Relaxed crystal structures

NaMnAs (P4/nmm), relaxed in PBE:
{"group": "P4/nmm", "origin": 2, "cell": {"a": 4.11, "c": 7.097}, "sites": [["Mn", "2a", 0.75, 0.25, 0], ["As", "2c", 0.25, 0.25, 0.2078], ["Na", "2c", 0.25, 0.25, 0.6461]]}

MnFe2O4 (Fd-3m), relaxed in PBE:
{"group": "Fd-3m", "origin": 2, "cell": {"a": 8.447}, "sites": [["Mn", "8a", 0.125, 0.125, 0.125], ["Fe", "16d", 0.5, 0.5, 0.5], ["O", "32e", 0.2552, 0.2552, 0.2552]]}

NaFeO2 (P3121), relaxed in PBE:
{"group": "P3_121", "cell": {"a": 5.501, "c": 6.243}, "sites": [["Fe", "3a", 0.4278, 0, "1/3"], ["Na", "3b", 0.3406, 0, "5/6"], ["O", "6c", 0.4184, 0.3049, 0.219]]}

NaFe3O5 (P21), relaxed in PBE:
{"group": "P2_1", "cell": {"a": 9.138, "b": 5.498, "c": 5.499, "beta": 108.01}, "sites": [["Na", "2a", 0.3866, 0.995, 0.0259], ["Fe", "2a", -0.0105, -0.0065, 0.8285], ["Fe", "2a", 0.1908, 0.5051, 0.7714], ["Fe", "2a", 0.3919, 0.4952, 0.3662], ["O", "2a", 0.041, 0.3228, 0.8806], ["O", "2a", 0.152, 0.826, 0.794], ["O", "2a", 0.1953, 0.448, 0.4326], ["O", "2a", 0.3692, 0.427, 0.0249], ["O", "2a", 0.4596, 0.8047, 0.4285]]}

NaFe3O5 (Cc), relaxed in PBE:
{"group": "Cc", "cell": {"a": 5.339, "b": 17.465, "c": 5.599, "beta": 101.35}, "sites": [["Na", "4a", 0.5, 0.0526, 0], ["Fe", "4a", 0.0552, 0.7502, 0.0073], ["Fe", "4a", 0.5645, 0.845, 0.0134], ["Fe", "4a", 0.0435, 0.9437, -0.0652], ["O", "4a", 0.696, 0.7652, 0.8398], ["O", "4a", 0.1394, 0.6689, 0.8407], ["O", "4a", 0.1977, 0.8464, 0.9393], ["O", "4a", 0.6958, 0.9327, 0.9085], ["O", "4a", 0.1614, 0.0009, 0.7082]]}
